Relaxed structures from a DFT study of interstitial H in amorphous InGaZnO4 of low density (4.75 g/cm³)

They can include metastable forms and reference structures, such as a clean host or a free molecule. Learned potentials proposed many of the starting structures, and made any amorphous part.

A periodic cell (Ga24HIn24O96Zn24, charge -1), relaxed in HSE06:
169
Lattice="13.8357 0 0 0 13.8357 0 0 0 13.8357" pbc="T T T"
O 8.584 8.565 0.151
O 5.288 11.469 0.185
O 6.98 5.205 0.282
O 13.271 10.257 0.25
In 2.878 7.33 0.396
O 11.77 7.904 0.587
O 3.025 9.519 0.63
Zn 1.371 10.57 0.563
O 10.209 11.256 0.694
O 0.869 7.466 0.779
Zn 8.727 4.58 0.893
Ga 8.652 10.256 1.004
O 9.791 6.11 1.283
In 11.525 9.811 1.328
O 8.805 2.788 1.555
Zn 8.04 13.375 1.645
Zn 5.794 5.563 1.677
O 13.297 5.392 1.786
O 4.141 6.679 1.853
O 7.567 11.397 1.918
Ga 5.757 11.79 1.925
Zn 11.588 6.247 2.013
Zn 8.557 7.53 1.953
O 6.082 13.584 2.159
O 9.583 9.261 2.478
Zn 0.666 6.689 2.607
O 1.252 10.853 2.556
O 7.058 6.701 2.722
O 4.757 4.357 3.028
O 8.791 0.387 3.223
Ga 8.499 2.253 3.228
O 12.083 10.405 3.226
O 4.597 11.19 3.167
Ga 3.842 5.887 3.507
Ga 2.814 10.985 3.513
O 6.698 2.302 3.578
Ga 13.811 9.994 3.556
Ga 6 0.612 3.742
O 0.178 8.177 3.783
O 11.227 6.754 3.862
O 2.116 6.219 4.06
O 4.44 1.336 4.328
In 10.313 10.091 4.31
Ga 5.105 3.148 4.383
O 3.108 9.378 4.382
Ga 6.627 6.95 4.461
O 9.242 3.071 4.747
O 6.492 8.743 4.75
Zn 4.926 9.84 4.761
O 2.396 12.298 4.779
Ga 8.639 13.3 4.805
Zn 9.72 6.916 4.922
O 8.833 11.482 4.888
O 4.937 6.377 4.954
Zn 12.671 7.17 4.952
O 6.842 13.597 5.218
Zn 3.282 0.13 5.263
O 12.606 2.261 5.335
O 8.094 6.013 5.259
In 1.735 8.275 5.408
O 0.375 10.216 5.395
O 1.731 1.312 5.527
O 13.379 13.118 5.535
O 3.627 3.744 5.606
O 9.305 8.75 5.582
Zn 10.668 2.083 5.741
Ga 8.111 4.208 5.685
O 10.015 0.212 5.77
O 6.322 3.835 5.773
Zn 1.792 5.356 5.782
Ga 0.966 11.934 5.846
In 7.611 10.036 5.861
Ga 13.81 1.051 5.963
O 11.293 10.781 6.091
O 5.81 10.998 6.131
O 0.37 6.797 6.168
In 11.465 12.758 6.34
Ga 2.435 2.664 6.519
O 11.715 8.063 6.541
Zn 12.918 3.681 6.624
Ga 5.937 12.739 6.649
In 4.957 5.11 6.748
Zn 12.766 9.753 6.751
O 1.053 3.912 6.93
O 4.338 13.546 6.918
O 11.737 5.184 6.954
O 2.561 8.832 7.257
O 3.016 5.784 7.357
O 8.758 4.078 7.456
O 11.157 2.61 7.626
O 1.101 11.782 7.644
In 10.01 8.735 7.653
O 13.801 1.127 7.82
In 12.831 6.826 7.833
O 5.616 6.89 7.79
O 7.971 9.629 7.929
O 3.044 1.951 8.084
Ga 10.559 4.29 8.083
O 7.074 12.783 8.118
In 3.706 7.559 8.348
O 11.749 13.263 8.29
O 8.952 7.092 8.356
O 13.52 9.059 8.402
Zn 1.465 9.976 8.404
O 5.361 3.864 8.523
In 3.575 13.735 8.816
Zn 12.058 1.476 8.851
In 7.361 3.602 8.875
In 1.731 4.998 8.852
In 7.052 7.874 8.867
In 0.176 13.211 8.895
O 10.837 10.116 9.059
Zn 7.891 11.141 9.087
O 13.662 5.498 9.204
Ga 4.021 2.882 9.314
O 3.804 11.617 9.253
O 11.646 7.462 9.532
Ga 7.717 13.715 9.557
O 7.473 1.694 9.691
O 10.713 4.789 9.822
Ga 12.296 9.2 9.826
In 11.102 12.08 9.834
O 2.499 6.746 9.886
O 4.947 8.542 9.875
O 9.052 12.521 9.967
O 1.926 13.436 10.021
Ga 4.86 10.411 10.069
O 13.235 11.752 10.137
O 4.603 1.36 10.177
O 2.85 3.942 10.226
In 9.327 6.361 10.272
O 1.832 9.645 10.312
H 12.228 1.27 10.393
O 7.724 4.934 10.359
O 6.607 10.721 10.46
In 12.44 5.987 10.833
O 7.767 7.792 10.826
In 2.302 11.612 10.974
Ga 6.16 1.461 11.131
Ga 1.749 7.957 11.057
O 6.674 13.541 11.17
Ga 4.953 7.613 11.585
O 12.45 9.47 11.598
Zn 3.252 5.145 11.692
O 5.107 5.804 11.683
O 0.233 7.181 11.836
O 4.203 10.963 11.771
O 11.316 12.428 11.897
O 10.5 6.384 11.973
In 6.891 4.628 12.208
O 3.216 7.954 12.233
In 13.103 11.356 12.227
In 6.326 11.849 12.244
Zn 7.626 9.003 12.305
O 6.559 2.558 12.465
Zn 10.76 4.387 12.471
O 12.646 4.689 12.461
O 1.262 11.676 12.737
O 9.088 3.739 12.849
O 5.695 8.793 12.796
O 8.087 10.956 12.879
In 9.605 12.422 12.907
Zn 13.234 8.41 13.182
O 2.288 5.392 13.297
Ga 4.354 9.974 13.364
Zn 8.359 2.059 13.57
Zn 10.116 7.342 13.551
O 8.546 0.126 13.717
In 0.266 5.553 13.686

A periodic cell (Ga24HIn24O96Zn24, charge -1), relaxed in r2SCAN:
169
Lattice="13.8357 0 0 0 13.8357 0 0 0 13.8357" pbc="T T T"
O 8.573 8.579 0.158
O 5.28 11.469 0.21
O 6.972 5.228 0.281
O 13.262 10.256 0.269
In 2.881 7.34 0.402
O 11.759 7.906 0.584
Zn 1.363 10.52 0.575
O 3.041 9.533 0.685
O 10.213 11.282 0.685
O 0.863 7.512 0.794
Zn 8.705 4.601 0.918
Ga 8.645 10.281 1
O 9.787 6.12 1.29
In 11.509 9.815 1.349
O 8.77 2.8 1.566
Zn 8.029 13.399 1.643
Zn 5.787 5.57 1.672
O 13.283 5.412 1.767
O 4.153 6.697 1.861
O 7.575 11.423 1.942
Ga 5.756 11.795 1.946
Zn 11.595 6.307 2.003
Zn 8.568 7.547 1.978
O 6.072 13.6 2.149
O 9.576 9.272 2.467
Zn 0.669 6.675 2.612
O 1.23 10.823 2.56
O 7.059 6.703 2.701
O 4.767 4.372 3.023
O 8.796 0.391 3.231
Ga 8.471 2.254 3.241
O 12.088 10.426 3.249
O 4.592 11.237 3.207
Ga 3.853 5.905 3.516
Ga 2.802 10.98 3.499
O 6.67 2.285 3.587
Ga 13.802 9.93 3.562
Ga 5.961 0.595 3.749
O 11.223 6.949 3.813
O 0.182 8.126 3.817
O 2.128 6.244 4.067
O 4.405 1.333 4.337
In 10.33 10.017 4.327
Ga 5.103 3.155 4.381
Ga 6.632 6.989 4.439
O 3.108 9.377 4.373
H 13.297 5.019 4.617
O 6.494 8.789 4.683
O 9.206 3.081 4.771
Zn 4.906 9.845 4.782
O 2.365 12.305 4.765
Ga 8.616 13.262 4.787
Zn 12.761 6.849 4.908
Zn 9.753 6.932 4.926
O 8.859 11.458 4.891
O 4.946 6.418 4.955
O 8.105 6.063 5.235
O 6.818 13.561 5.207
Zn 3.264 0.116 5.269
In 1.755 8.265 5.432
O 0.363 10.197 5.405
O 1.706 1.326 5.526
O 3.641 3.753 5.58
O 9.266 8.738 5.602
O 12.431 2.175 5.707
Ga 8.091 4.273 5.683
O 13.378 13.129 5.654
O 9.968 0.151 5.815
O 6.316 3.851 5.766
Zn 1.747 5.37 5.761
Zn 10.436 2.058 5.902
Zn 12.96 4.044 5.88
In 7.599 10.042 5.871
Ga 0.964 11.904 5.856
Ga 13.833 1.063 6.056
O 11.288 10.701 6.151
O 5.778 10.976 6.17
O 0.41 6.851 6.289
In 11.429 12.686 6.352
Ga 2.45 2.692 6.501
O 11.663 7.953 6.522
In 4.949 5.134 6.74
Zn 12.772 9.602 6.693
Ga 5.917 12.724 6.658
O 1.051 3.907 6.882
O 4.32 13.542 6.913
O 11.682 5.043 6.982
O 3.005 5.805 7.34
O 2.603 8.872 7.269
O 8.696 4.226 7.452
In 10.004 8.726 7.66
O 1.176 11.753 7.65
In 12.754 6.745 7.844
O 5.611 6.903 7.783
O 10.537 2.391 7.888
O 7.964 9.644 7.947
O 0.051 1.133 7.96
O 3.032 1.941 8.065
Ga 10.506 4.225 8.125
O 7.069 12.777 8.121
Zn 12.068 1.49 8.187
O 11.782 13.311 8.32
O 8.925 7.093 8.368
In 3.696 7.554 8.375
O 13.49 9.051 8.41
Zn 1.439 9.929 8.406
O 5.322 3.879 8.521
In 7.335 3.609 8.848
In 1.686 4.978 8.792
In 3.575 13.738 8.828
In 7.035 7.886 8.889
In 0.211 13.115 8.898
O 10.798 10.118 9.092
Zn 7.902 11.147 9.101
O 13.638 5.494 9.246
Ga 3.989 2.89 9.31
O 3.821 11.623 9.263
O 11.592 7.463 9.542
Ga 7.697 13.732 9.554
O 7.44 1.707 9.694
O 10.714 4.778 9.848
Ga 12.275 9.194 9.836
In 11.079 12.063 9.843
O 2.5 6.705 9.933
O 4.955 8.549 9.887
O 9.041 12.545 9.998
Ga 4.888 10.419 10.068
O 13.207 11.705 10.139
O 1.92 13.427 10.058
O 4.572 1.372 10.19
O 2.793 3.931 10.207
O 7.707 4.936 10.347
In 9.315 6.358 10.279
O 1.809 9.628 10.311
O 6.635 10.713 10.484
In 12.404 5.986 10.857
O 7.732 7.773 10.868
In 2.321 11.582 10.987
Ga 6.138 1.479 11.137
Ga 1.744 7.949 11.076
O 6.646 13.55 11.162
Zn 3.201 5.218 11.6
Ga 4.973 7.627 11.606
O 12.396 9.467 11.618
O 5.084 5.816 11.667
O 4.221 10.956 11.782
O 0.212 7.188 11.852
O 11.34 12.525 11.895
O 10.484 6.397 11.999
In 6.874 4.651 12.2
O 3.225 8.018 12.241
Zn 7.63 9.02 12.308
In 13.087 11.348 12.251
In 6.316 11.866 12.267
O 6.547 2.565 12.485
O 12.616 4.674 12.486
Zn 10.734 4.428 12.56
O 1.261 11.64 12.749
O 5.71 8.795 12.831
O 9.063 3.758 12.866
O 8.086 10.966 12.895
In 9.597 12.449 12.893
Zn 13.224 8.416 13.194
O 2.288 5.436 13.252
Ga 4.353 9.966 13.382
Zn 8.308 2.083 13.578
Zn 10.086 7.37 13.556
O 8.511 0.149 13.711
In 0.26 5.591 13.67

A periodic cell (Ga24HIn24O96Zn24, charge -1), relaxed in HSE06:
169
Lattice="13.8357 0 0 0 13.8357 0 0 0 13.8357" pbc="T T T"
O 8.58 8.585 0.154
O 5.292 11.473 0.191
O 6.968 5.205 0.28
O 13.256 10.267 0.252
In 2.871 7.333 0.394
O 11.759 7.918 0.583
O 3.021 9.529 0.637
Zn 1.358 10.561 0.57
O 10.215 11.271 0.706
O 0.867 7.478 0.79
Zn 8.712 4.592 0.906
Ga 8.649 10.272 1.01
O 9.787 6.118 1.281
In 11.518 9.814 1.345
O 8.784 2.802 1.584
Zn 5.781 5.572 1.67
Zn 8.03 13.393 1.661
O 13.282 5.4 1.76
O 4.133 6.689 1.851
O 7.564 11.414 1.925
Ga 5.75 11.798 1.932
Zn 11.586 6.283 2.017
Zn 8.563 7.537 1.963
O 6.071 13.593 2.16
O 9.574 9.272 2.474
Zn 0.678 6.66 2.61
O 1.228 10.822 2.562
O 7.047 6.715 2.7
O 4.753 4.37 3.024
O 8.788 0.395 3.247
O 12.085 10.396 3.241
O 4.577 11.214 3.169
Ga 8.472 2.259 3.252
Ga 3.853 5.906 3.516
Ga 2.792 10.989 3.508
O 6.67 2.291 3.588
Ga 13.803 9.926 3.562
Ga 5.964 0.606 3.748
O 11.23 6.889 3.835
O 0.194 8.124 3.815
O 2.137 6.251 4.078
O 4.407 1.336 4.33
In 10.314 10.048 4.316
Ga 5.097 3.159 4.38
Ga 6.64 6.979 4.44
O 3.098 9.399 4.396
H 13.367 5.008 4.625
O 6.495 8.775 4.707
O 9.197 3.081 4.782
Zn 4.916 9.848 4.758
O 2.35 12.317 4.758
Ga 8.609 13.267 4.801
Zn 12.78 6.845 4.903
O 8.837 11.46 4.886
O 4.957 6.403 4.951
Zn 9.777 6.949 4.977
O 8.118 6.06 5.227
O 6.814 13.577 5.212
Zn 3.25 0.134 5.266
In 1.751 8.279 5.435
O 0.357 10.202 5.399
O 1.699 1.342 5.545
O 3.65 3.747 5.594
O 9.28 8.766 5.609
O 12.435 2.176 5.689
Ga 8.09 4.277 5.693
O 13.377 13.139 5.656
O 9.973 0.141 5.816
O 6.315 3.866 5.76
Zn 1.738 5.381 5.771
Zn 10.445 2.053 5.895
Zn 12.964 4.039 5.893
In 7.596 10.038 5.869
Ga 0.955 11.907 5.851
Ga 13.827 1.07 6.065
O 11.297 10.728 6.113
O 5.792 10.991 6.142
O 0.408 6.875 6.298
In 11.44 12.697 6.35
Ga 2.452 2.701 6.516
O 11.641 7.955 6.549
Ga 5.904 12.732 6.649
In 4.95 5.13 6.741
Zn 12.752 9.608 6.69
O 1.064 3.915 6.906
O 4.302 13.531 6.915
O 11.685 5.047 6.99
O 3.016 5.798 7.346
O 2.601 8.858 7.273
O 8.689 4.225 7.466
O 1.158 11.754 7.644
In 9.991 8.731 7.67
In 12.75 6.747 7.842
O 5.612 6.894 7.803
O 10.547 2.403 7.88
O 7.947 9.636 7.941
O 0.027 1.117 7.965
O 3.045 1.938 8.069
Ga 10.507 4.227 8.126
O 7.032 12.792 8.124
Zn 12.04 1.456 8.229
O 11.765 13.296 8.317
O 8.93 7.107 8.39
In 3.7 7.549 8.366
O 13.484 9.074 8.404
Zn 1.442 9.927 8.41
O 5.337 3.868 8.519
In 1.694 4.993 8.801
In 3.582 13.738 8.831
In 7.339 3.612 8.865
In 7.036 7.882 8.889
In 0.221 13.114 8.898
O 10.804 10.118 9.078
Zn 7.867 11.157 9.079
O 13.649 5.512 9.24
Ga 3.998 2.888 9.308
O 3.825 11.633 9.281
O 11.617 7.46 9.546
Ga 7.698 13.738 9.542
O 7.436 1.708 9.691
O 10.712 4.782 9.848
Ga 12.275 9.193 9.826
In 11.069 12.058 9.841
O 2.491 6.728 9.906
O 4.945 8.548 9.888
O 9.044 12.549 9.925
O 1.928 13.419 10.046
Ga 4.875 10.413 10.079
O 13.187 11.753 10.147
O 4.579 1.37 10.189
O 2.807 3.942 10.196
In 9.307 6.348 10.287
O 1.805 9.646 10.326
O 7.716 4.916 10.374
O 6.62 10.719 10.48
In 12.422 5.992 10.851
O 7.734 7.774 10.855
In 2.324 11.595 10.999
Ga 6.142 1.468 11.137
Ga 1.744 7.953 11.066
O 6.67 13.549 11.169
Zn 3.212 5.184 11.631
Ga 4.959 7.617 11.598
O 12.408 9.489 11.599
O 5.088 5.807 11.674
O 0.214 7.2 11.847
O 4.213 10.957 11.785
O 11.316 12.506 11.894
O 10.488 6.391 11.986
In 6.86 4.63 12.211
O 3.217 7.973 12.235
In 13.083 11.36 12.239
Zn 7.623 9.01 12.312
In 6.332 11.862 12.255
O 6.545 2.557 12.479
Zn 10.747 4.411 12.51
O 12.637 4.677 12.463
O 1.244 11.679 12.739
O 5.697 8.792 12.816
O 9.086 3.737 12.872
O 8.099 10.978 12.885
In 9.613 12.445 12.936
Zn 13.217 8.422 13.182
O 2.276 5.412 13.265
Ga 4.36 9.972 13.379
Zn 8.336 2.076 13.592
Zn 10.1 7.359 13.555
O 8.547 0.145 13.738
In 0.261 5.569 13.676
